Relaxed structures from a DFT study of an O vacancy near the interface of HfO2 on Si(001)

They can include metastable forms and reference structures, such as a clean host or a free molecule. Learned potentials proposed many of the starting structures, and made any amorphous part.

A periodic cell (H4Hf39O89Si104, charge +2), relaxed in HSE06:
236
Lattice="10.8885 0 0 0 10.8885 0 -0.3885 -0.5417 31.6355" pbc="T T T"
O 1.282 9.349 0.149
O 1.079 4.162 0.159
Si 7.623 8.359 0.379
Si 0.117 10.478 0.433
Si 5.328 10.665 0.39
Si 2.28 3.078 0.497
Si 7.426 3.142 0.749
Si 5.845 4.942 0.714
Si 10.815 5.23 0.654
Si 2.345 8.225 0.697
Si 1.183 1.319 1.688
Si 9.286 9.464 1.705
Si 6.498 1.294 1.815
Si 3.919 4.093 1.838
Si 9.276 4.029 1.918
Si 6.662 6.785 1.888
Si 3.894 9.497 1.871
Si 1.112 6.744 1.98
Si 7.975 -0.036 3.112
Si 2.527 0.023 3.168
Si 5.166 2.647 3.223
Si 10.691 2.61 3.151
Si 2.569 5.422 3.247
Si 5.252 8.117 3.219
Si 10.592 8.141 3.208
Si 8.019 5.466 3.289
Si 9.319 1.297 4.534
Si 1.174 4.008 4.525
Si 6.585 4.044 4.537
Si 1.131 9.518 4.507
Si 6.637 9.499 4.527
Si 3.853 1.317 4.615
Si 3.887 6.788 4.607
Si 9.354 6.79 4.658
Si 5.267 -0.048 5.908
Si 10.674 -0.043 5.912
Si 2.505 2.687 5.948
Si 7.966 2.681 5.888
Si 5.246 5.399 5.934
Si 10.74 5.389 5.923
Si 2.494 8.157 5.903
Si 7.962 8.156 5.945
Si 1.143 1.318 7.28
Si 6.619 1.319 7.28
Si 3.884 4.044 7.306
Si 9.343 4.036 7.25
Si 1.185 6.764 7.298
Si 6.612 6.775 7.28
Si 3.888 9.487 7.258
Si 9.334 9.494 7.308
Si 2.533 -0.038 8.608
Si 10.689 2.689 8.634
Si 7.998 5.413 8.603
Si 5.236 8.122 8.629
Si 7.973 -0.035 8.665
Si 5.259 2.675 8.651
Si 2.542 5.411 8.677
Si 10.696 8.12 8.654
Si 3.872 1.306 9.997
Si 9.349 1.338 10.007
Si 1.163 4.031 10.02
Si 6.647 4.067 9.969
Si 9.342 6.74 10.011
Si 3.923 6.764 10.031
Si 1.201 9.487 9.983
Si 6.586 9.476 10.005
Si 10.747 -0.02 11.331
Si 8.009 2.738 11.341
Si 7.933 8.075 11.344
Si 5.218 -0.051 11.368
Si 2.528 2.662 11.379
Si 5.296 5.383 11.369
Si 10.712 5.397 11.394
Si 2.556 8.139 11.36
Si 6.575 1.41 12.62
Si 9.344 9.476 12.573
Si 3.927 4.012 12.712
Si 1.239 6.752 12.717
Si 1.187 1.311 12.786
Si 9.363 4.045 12.788
Si 6.621 6.713 12.795
Si 3.88 9.472 12.783
Si 7.984 0.027 13.801
Si 10.686 8.133 13.941
Si 5.261 2.676 14.123
Si 2.644 5.392 14.089
Si 5.221 8.067 14.133
Si 2.541 -0.042 14.183
Si -0.126 2.713 14.165
Si 7.995 5.358 14.195
Si 6.685 9.575 15.152
Si 9.242 1.301 15.294
Si 9.479 6.75 15.4
Si 1.121 9.401 15.41
Si 1.319 4.071 15.522
Si 3.962 1.283 15.568
Si 6.594 4.003 15.588
Si 3.928 6.701 15.626
Si 8.14 8.337 16.421
Si 1.991 7.603 16.64
Si 10.346 10.594 16.553
Si 0.347 5.852 16.709
Si 5.557 -0.035 16.751
Si 7.676 2.27 16.766
Si 2.93 2.951 16.904
Si 5.154 5.181 17.095
O 9.2 9.482 17.215
O 6.636 1.088 17.331
O 7.023 7.649 17.346
O 4.048 4.004 17.586
O 10.63 0.413 18.03
H 8.372 2.818 17.957
H 2.185 8.043 18.042
O 5.022 9.879 17.996
O -0.007 5.412 18.233
O 2.389 2.323 18.327
O 5.754 5.733 18.533
Hf 5.987 7.99 19.005
Hf 9.26 10.211 19.3
O 7.732 8.975 19.438
Hf 1.024 1.389 19.461
O 3.926 7.871 19.605
O 1.696 10.299 19.58
Hf 3.696 9.977 19.728
O 10.631 2.844 19.847
O 8.117 0.872 19.894
O 8.609 6.143 19.878
O 4.346 1.042 19.968
O 5.986 2.991 20.041
Hf 10.156 4.859 19.97
Hf 3.975 3.135 20.239
Hf 6.842 4.936 20.413
O 10.119 8.753 20.367
O 2.544 4.552 20.544
O 8.528 3.768 20.619
O 5.501 9.708 20.65
O 6.521 7.096 20.72
O 10.511 0.386 20.783
Hf 6.27 0.852 20.758
O 2.118 1.987 21.124
O 4.871 5.018 21.122
Hf 8.375 7.812 21.135
Hf 3.394 6.598 21.157
Hf 9.231 2.013 21.363
Hf 0.882 9.617 21.501
O 0.393 5.281 21.568
O 1.572 7.663 21.61
O 2.964 10.091 21.672
O 7.61 9.925 21.936
O 7.31 1.934 22.156
O 4.13 2.829 22.329
Hf 1.681 3.812 22.3
O 9.211 6.391 22.437
O 4.448 7.66 22.355
O 6.969 4.939 22.501
O -0.237 2.853 22.614
O 5.249 0.439 22.67
Hf 3.167 0.884 22.794
Hf 5.707 9.112 22.762
O 10.29 8.778 22.947
O 3.147 5.392 22.981
Hf 0.24 6.804 22.996
O 7.447 7.95 23.232
O 1.085 -0.131 23.255
Hf 5.118 4.475 23.256
O 9.238 0.762 23.393
Hf 8.652 9.741 23.705
O 1.995 2.31 23.782
Hf 6.748 1.413 24.009
Hf 7.897 6.023 23.993
Hf 0.158 1.539 24.143
O 0.969 5.054 24.082
O 1.741 7.697 24.387
O 3.301 -0.275 24.514
O 6.39 3.296 24.546
O 5.761 5.977 24.53
O 6.677 10.316 24.48
O 10.025 6.689 24.84
O 4.968 8.57 24.782
Hf 2.773 5.982 24.966
O 3.764 4.154 25.126
O 8.691 4.494 25.293
Hf 1.686 9.545 25.273
O 5.071 1.376 25.491
O 7.995 1.43 25.704
Hf -0.208 4.912 25.735
O 8.882 9.614 25.71
O 0.787 0.425 25.782
O -0.125 2.849 25.843
O 7.711 7.045 25.82
Hf 4.803 10.272 25.88
Hf 5.745 7.267 26.11
Hf 4.278 2.883 26.512
Hf 7.57 3.271 26.466
O 3.773 6.791 26.546
O 1.555 5.657 26.576
Hf 9.448 7.805 26.551
O 0.367 8.746 26.73
O 3.069 9.466 26.788
O 5.816 4.137 26.904
O 6.251 9.181 27.064
Hf 8.009 -0.139 27.293
Hf 0.566 1.614 27.412
O 2.434 2.663 27.408
O 9.986 5.964 27.448
O 4.485 0.337 27.897
O 9.827 0.451 27.896
O 7.032 1.685 27.904
O 6.193 6.678 28.131
Hf 2.461 6.704 28.178
O 8.934 8.844 28.232
O 8.04 4.206 28.379
O 1.443 0.17 28.612
O 0.18 3.145 28.727
O 4.709 2.911 28.793
Hf 5.867 4.832 28.85
O 3.725 5.235 28.762
Hf -0.088 9.654 28.778
Hf 3.163 9.902 28.825
O 1.648 8.453 29.009
Hf 9.959 4.767 29.061
O 4.336 8.321 29.139
O 6.949 -0.464 29.169
Hf 2.389 3.697 29.16
O 1.233 5.412 29.209
Hf 6.359 8.451 29.203
Hf 5.671 1.149 29.252
O 7.514 7.357 30.481
O 10.173 10.258 30.545
O 4.402 -0.118 30.565
O 2.55 2.407 30.638
O 5.569 4.799 30.769
H 7.216 2.296 30.877
O 9.724 5.252 30.927
H 2.608 7.009 31.172
O 6.042 8.963 31.508

A periodic cell (H4Hf39O89Si104, charge +1, net moment 1 μB), relaxed in HSE06:
236
Lattice="10.8885 0 0 0 10.8885 0 -0.3885 -0.5417 31.6355" pbc="T T T"
O 1.342 9.35 0.169
O 1.214 4.152 0.291
Si 7.649 8.389 0.391
Si 0.173 10.477 0.411
Si 5.386 10.72 0.452
Si 2.419 3.067 0.563
Si 5.85 4.962 0.749
Si 0 5.171 0.717
Si 2.399 8.222 0.709
Si 7.461 3.175 0.78
Si 1.244 1.309 1.693
Si 9.338 9.476 1.704
Si 6.553 1.33 1.877
Si 3.99 4.098 1.942
Si 6.708 6.797 1.902
Si 3.943 9.501 1.889
Si 9.319 4.01 1.971
Si 1.156 6.75 1.998
Si 8.031 -0.028 3.13
Si 2.563 0.012 3.186
Si 10.743 2.586 3.173
Si 5.293 8.12 3.238
Si 10.633 8.15 3.217
Si 5.227 2.652 3.302
Si 2.603 5.435 3.288
Si 8.059 5.473 3.31
Si 1.205 4.009 4.544
Si 1.167 9.519 4.528
Si 6.677 9.508 4.538
Si 3.882 1.31 4.642
Si 9.367 1.291 4.563
Si 6.637 4.061 4.583
Si 3.926 6.8 4.635
Si 9.39 6.802 4.67
Si 5.3 -0.049 5.925
Si 10.711 -0.048 5.938
Si 8.013 2.683 5.912
Si 10.768 5.393 5.935
Si 2.527 8.163 5.925
Si 2.534 2.689 5.966
Si 5.279 5.41 5.962
Si 7.994 8.163 5.957
Si 1.17 1.325 7.298
Si 6.648 1.325 7.292
Si 3.91 4.049 7.321
Si 9.376 4.045 7.27
Si 1.211 6.768 7.31
Si 6.64 6.789 7.297
Si 3.917 9.494 7.276
Si 9.359 9.496 7.325
Si 2.557 -0.031 8.62
Si 10.716 2.696 8.649
Si 8.021 5.42 8.614
Si 5.258 8.129 8.644
Si 7.995 -0.031 8.677
Si 5.283 2.679 8.66
Si 2.563 5.414 8.688
Si 10.717 8.12 8.665
Si 3.891 1.314 10.005
Si 9.366 1.347 10.013
Si 1.182 4.039 10.032
Si 6.664 4.076 9.973
Si 9.359 6.747 10.021
Si 3.938 6.772 10.038
Si 1.217 9.495 9.986
Si 6.603 9.486 10.017
Si -0.128 -0.013 11.331
Si 8.02 2.745 11.342
Si 7.945 8.081 11.35
Si 5.228 -0.043 11.376
Si 2.544 2.668 11.385
Si 5.308 5.39 11.371
Si 10.724 5.402 11.401
Si 2.565 8.146 11.362
Si 6.58 1.423 12.617
Si 9.353 9.488 12.571
Si 3.937 4.024 12.712
Si 1.243 6.764 12.717
Si 1.196 1.318 12.784
Si 9.367 4.053 12.789
Si 6.625 6.723 12.796
Si 3.882 9.48 12.785
Si 7.985 0.036 13.792
Si 10.687 8.144 13.94
Si 5.268 2.689 14.12
Si 2.647 5.403 14.081
Si 5.218 8.074 14.129
Si 2.541 -0.035 14.184
Si -0.123 2.718 14.158
Si 7.995 5.365 14.192
Si 6.678 9.587 15.137
Si 9.239 1.31 15.281
Si 9.467 6.766 15.39
Si 1.115 9.411 15.412
Si 1.313 4.087 15.504
Si 3.961 1.3 15.554
Si 6.591 4.018 15.589
Si 3.921 6.71 15.62
Si 8.113 8.341 16.415
Si 10.32 10.592 16.542
Si 1.981 7.608 16.631
Si 5.553 -0.017 16.734
Si 0.332 5.863 16.691
Si 7.679 2.284 16.756
Si 2.915 2.963 16.881
Si 5.143 5.196 17.091
O 9.171 9.485 17.194
O 6.638 1.102 17.308
O 6.986 7.658 17.325
O 4.035 4.012 17.576
H 8.377 2.825 17.947
O 10.58 0.42 18.009
H 2.17 8.036 18.035
O 5.005 9.902 17.966
O -0.039 5.422 18.202
O 2.355 2.332 18.288
O 5.734 5.755 18.52
Hf 5.967 8.004 19.008
Hf 9.208 10.237 19.289
Hf 0.978 1.399 19.433
O 7.701 8.984 19.411
O 1.667 10.306 19.535
O 3.9 7.904 19.575
Hf 3.675 10.011 19.694
O 10.562 2.844 19.781
O 8.07 0.9 19.894
Hf 10.108 4.861 19.939
O 8.574 6.16 19.864
O 4.31 1.077 19.955
O 5.948 3.023 20.049
Hf 3.915 3.186 20.169
O 10.093 8.759 20.297
Hf 6.808 4.967 20.438
O 2.466 4.583 20.478
O 8.488 3.788 20.634
O 5.469 9.75 20.634
O 6.502 7.13 20.729
O 10.476 0.387 20.768
Hf 6.229 0.923 20.778
O 2.069 1.987 21.047
O 4.794 5.079 21.045
Hf 3.323 6.632 21.123
Hf 8.367 7.841 21.147
Hf 9.196 2.029 21.358
Hf 0.846 9.59 21.448
O 0.322 5.288 21.532
O 1.495 7.655 21.571
O 2.933 10.085 21.624
O 7.597 9.908 21.878
O 7.304 1.955 22.197
O 4.006 2.918 22.221
Hf 1.652 3.812 22.256
O 4.402 7.679 22.328
O 9.118 6.364 22.441
O -0.228 2.826 22.549
O 6.87 4.952 22.501
O 5.235 0.507 22.649
Hf 3.196 0.892 22.707
Hf 5.672 9.122 22.746
O 10.157 8.742 22.84
O 3.017 5.463 22.936
Hf 0.14 6.783 22.98
Hf 4.979 4.556 23.208
O 7.39 7.975 23.248
O 1.066 -0.266 23.262
O 9.219 0.789 23.39
Hf 8.592 9.792 23.649
O 2.03 2.258 23.66
O 0.854 5.037 24.032
Hf 7.804 6.024 24.015
Hf 0.212 1.462 24.051
Hf 6.75 1.515 24.102
O 1.613 7.738 24.335
O 5.889 3.248 24.416
O 6.666 10.38 24.417
O 3.318 -0.243 24.473
O 5.717 5.998 24.531
O 4.969 8.59 24.771
Hf 2.571 6.006 24.948
O 9.925 6.647 24.873
O 3.62 4.273 25.11
O 8.533 4.42 25.207
Hf 1.683 9.597 25.233
O 0.227 2.823 25.518
O 5.135 1.336 25.631
Hf 10.518 4.755 25.68
O 8.848 9.659 25.673
O 0.737 0.4 25.783
O 7.958 1.543 25.794
O 7.648 7.023 25.884
Hf 4.79 10.277 25.897
Hf 5.661 7.255 26.115
Hf 4.396 3.021 26.385
O 1.29 5.725 26.544
O 3.617 6.822 26.501
Hf 9.384 7.929 26.463
O 0.345 8.724 26.712
O 3.064 9.507 26.778
Hf 7.818 3.33 26.878
O 5.956 4.193 26.914
O 6.237 9.204 27.053
Hf 7.992 -0.069 27.338
Hf 0.507 1.811 27.341
O 2.495 2.709 27.345
O 9.826 3.51 27.336
O 9.822 0.512 27.86
O 4.513 0.325 27.963
O 7.138 1.753 28.082
Hf 2.301 6.668 28.117
O 6.074 6.742 28.137
O 8.913 8.898 28.188
O 1.435 0.217 28.527
O 7.872 4.393 28.73
O 3.637 5.295 28.725
Hf -0.067 9.725 28.699
O 4.719 2.962 28.754
Hf 3.134 9.937 28.795
Hf 5.85 4.9 28.904
O 1.642 8.459 28.977
O 0.514 2.917 29.126
Hf 10.121 4.527 29.129
O 1.129 5.35 29.136
O 6.947 -0.42 29.175
Hf 2.509 3.601 29.17
Hf 6.364 8.496 29.197
Hf 5.636 1.182 29.305
O 4.386 8.477 29.262
O 7.49 7.375 30.493
O 10.234 10.233 30.521
O 4.473 0.001 30.673
O 2.777 2.428 30.752
O 5.401 4.822 30.812
H 7.272 2.298 30.929
O 9.773 5.076 30.977
H 2.649 6.997 31.183
O 6.107 9.033 31.579

A periodic cell (H4Hf39O89Si104), relaxed in HSE06:
236
Lattice="10.8885 0 0 0 10.8885 0 -0.3885 -0.5417 31.6355" pbc="T T T"
O 6.554 9.63 0.019
O 1.376 9.381 0.179
O 1.206 4.171 0.299
Si 7.668 8.416 0.417
Si 0.187 10.487 0.412
Si 5.446 10.778 0.494
Si 2.409 3.087 0.565
Si 5.854 4.981 0.741
Si -0.003 5.22 0.651
Si 2.434 8.252 0.714
Si 7.476 3.2 0.786
Si 1.244 1.33 1.696
Si 9.364 9.49 1.723
Si 6.592 1.371 1.926
Si 3.997 4.112 1.939
Si 9.334 4.06 1.947
Si 6.711 6.815 1.905
Si 3.97 9.542 1.891
Si 1.168 6.77 1.975
Si 2.574 0.037 3.187
Si 8.062 -0.006 3.151
Si 10.745 2.624 3.162
Si 5.303 8.146 3.24
Si 10.659 8.164 3.221
Si 5.238 2.684 3.318
Si 2.61 5.458 3.277
Si 8.068 5.496 3.307
Si 1.215 4.032 4.538
Si 1.184 9.54 4.532
Si 6.692 9.528 4.543
Si 3.891 1.333 4.645
Si 9.389 1.323 4.57
Si 6.649 4.089 4.592
Si 3.933 6.822 4.63
Si 9.402 6.821 4.668
Si 5.31 -0.031 5.925
Si 10.728 -0.024 5.94
Si 8.022 2.703 5.917
Si 10.776 5.41 5.933
Si 2.538 8.18 5.928
Si 2.542 2.711 5.965
Si 5.287 5.436 5.964
Si 8.007 8.181 5.959
Si 1.184 1.345 7.301
Si 6.656 1.342 7.293
Si 3.919 4.069 7.319
Si 9.386 4.063 7.272
Si 1.219 6.785 7.309
Si 6.651 6.809 7.3
Si 3.929 9.511 7.278
Si 9.371 9.518 7.323
Si 2.568 -0.015 8.622
Si 8.028 5.436 8.614
Si 5.268 8.146 8.647
Si 8.002 -0.016 8.677
Si 5.289 2.695 8.659
Si 10.724 2.71 8.65
Si 2.57 5.43 8.688
Si 10.725 8.136 8.663
Si 3.9 1.329 10.007
Si 9.373 1.36 10.013
Si 1.19 4.053 10.032
Si 6.671 4.09 9.972
Si 3.946 6.786 10.037
Si 9.366 6.762 10.021
Si 1.225 9.509 9.985
Si 6.612 9.501 10.019
Si -0.123 -0.003 11.33
Si 8.025 2.756 11.34
Si 5.234 -0.031 11.376
Si 2.55 2.679 11.386
Si 5.314 5.401 11.37
Si 10.729 5.414 11.4
Si 7.952 8.092 11.351
Si 2.57 8.157 11.36
Si 6.588 1.433 12.617
Si 9.359 9.498 12.573
Si 3.943 4.034 12.711
Si 1.248 6.774 12.716
Si 1.2 1.327 12.783
Si 9.371 4.062 12.786
Si 6.63 6.732 12.796
Si 3.887 9.489 12.781
Si 7.989 0.043 13.793
Si 10.69 8.149 13.941
Si 5.273 2.696 14.117
Si 2.65 5.411 14.078
Si 5.221 8.082 14.127
Si 2.544 -0.03 14.18
Si -0.123 2.725 14.155
Si 7.998 5.371 14.191
Si 6.681 9.593 15.137
Si 9.243 1.315 15.284
Si 9.469 6.77 15.392
Si 1.119 9.415 15.411
Si 3.964 1.305 15.546
Si 1.315 4.092 15.496
Si 6.594 4.023 15.587
Si 3.925 6.716 15.616
Si 8.11 8.343 16.417
Si 10.323 10.593 16.542
Si 1.984 7.609 16.629
Si 5.548 -0.016 16.732
Si 0.335 5.862 16.692
Si 7.679 2.287 16.756
Si 2.91 2.96 16.873
Si 5.141 5.199 17.087
O 9.175 9.483 17.185
O 6.633 1.107 17.295
O 6.978 7.662 17.319
O 4.027 4.016 17.544
H 8.376 2.824 17.949
O 10.587 0.412 18.006
H 2.178 8.037 18.032
O 4.996 9.901 17.951
O -0.033 5.411 18.197
O 2.343 2.313 18.261
O 5.731 5.753 18.512
Hf 5.973 7.994 19.025
Hf 9.225 10.218 19.292
Hf 0.994 1.386 19.442
O 7.718 8.967 19.407
O 1.669 10.287 19.528
O 3.903 7.886 19.568
Hf 3.675 9.993 19.697
O 10.57 2.825 19.774
O 8.077 0.875 19.879
O 4.321 1.056 19.941
Hf 10.107 4.845 19.941
O 8.577 6.14 19.857
O 5.962 3.003 20.041
Hf 3.933 3.163 20.212
O 10.105 8.737 20.297
Hf 6.822 4.949 20.444
O 2.473 4.554 20.486
O 8.498 3.764 20.631
O 5.484 9.721 20.61
O 6.513 7.116 20.732
O 10.484 0.368 20.763
Hf 6.239 0.887 20.771
O 2.083 1.969 21.05
O 4.806 5.05 21.045
Hf 3.33 6.607 21.13
Hf 8.377 7.838 21.167
Hf 9.205 2.001 21.36
O 0.322 5.268 21.525
Hf 0.848 9.564 21.46
O 1.507 7.632 21.574
O 2.937 10.067 21.62
O 7.604 9.877 21.892
O 7.314 1.922 22.176
O 4.036 2.874 22.239
Hf 1.641 3.801 22.274
O 4.41 7.665 22.316
O 9.122 6.349 22.432
O -0.234 2.802 22.55
O 6.887 4.949 22.488
O 5.24 0.463 22.639
Hf 3.193 0.863 22.727
Hf 5.687 9.103 22.75
O 10.166 8.726 22.837
O 3.035 5.426 22.927
Hf 0.142 6.754 22.995
Hf 5.011 4.521 23.221
O 1.07 -0.278 23.257
O 7.401 7.959 23.257
O 9.218 0.75 23.397
O 2.023 2.24 23.661
Hf 8.606 9.742 23.709
O 0.857 5.028 24.026
Hf 7.816 6.004 24.025
Hf 0.203 1.447 24.074
Hf 6.778 1.491 24.088
O 1.616 7.706 24.339
O 6 3.25 24.384
O 6.661 10.357 24.438
O 3.303 -0.265 24.477
O 5.714 5.988 24.519
O 4.965 8.579 24.753
Hf 2.598 5.964 24.934
O 9.918 6.632 24.858
O 3.66 4.223 25.089
O 8.526 4.396 25.185
Hf 1.663 9.562 25.24
O 0.224 2.804 25.539
O 5.115 1.348 25.583
Hf 10.489 4.749 25.728
O 8.858 9.58 25.699
O 0.723 0.364 25.783
O 7.975 1.51 25.769
O 7.635 7.008 25.88
Hf 4.804 10.276 25.872
Hf 5.648 7.245 26.111
Hf 4.353 2.983 26.427
O 1.366 5.602 26.51
O 3.615 6.812 26.487
Hf 9.4 7.762 26.566
O 0.343 8.67 26.728
Hf 7.778 3.309 26.846
O 3.072 9.471 26.757
O 5.912 4.185 26.902
O 6.222 9.191 27.04
Hf 8.009 -0.119 27.301
O 9.763 3.417 27.338
Hf 0.473 1.801 27.361
O 2.486 2.675 27.351
O 4.497 0.327 27.932
O 9.824 0.463 27.863
O 7.125 1.726 28.031
Hf 2.221 6.612 28.08
O 6.047 6.748 28.14
O 8.894 8.868 28.212
O 1.425 0.189 28.54
O 7.822 4.38 28.714
O 3.616 5.279 28.684
Hf -0.075 9.688 28.699
Hf 3.12 9.905 28.735
O 4.715 2.949 28.761
Hf 5.806 4.893 28.884
Hf 10.039 4.614 29.014
O 1.663 8.432 28.97
O 0.497 2.945 29.079
O 6.962 -0.427 29.153
Hf 2.462 3.599 29.172
O 1.15 5.324 29.181
Hf 6.405 8.497 29.186
Hf 5.64 1.167 29.275
O 4.451 8.581 29.354
O 7.495 7.393 30.526
O 10.229 10.215 30.527
O 4.576 0.113 30.751
O 2.753 2.431 30.758
O 5.382 4.837 30.809
H 7.295 2.298 30.949
O 9.789 5.138 30.917
H 2.689 7.025 31.196
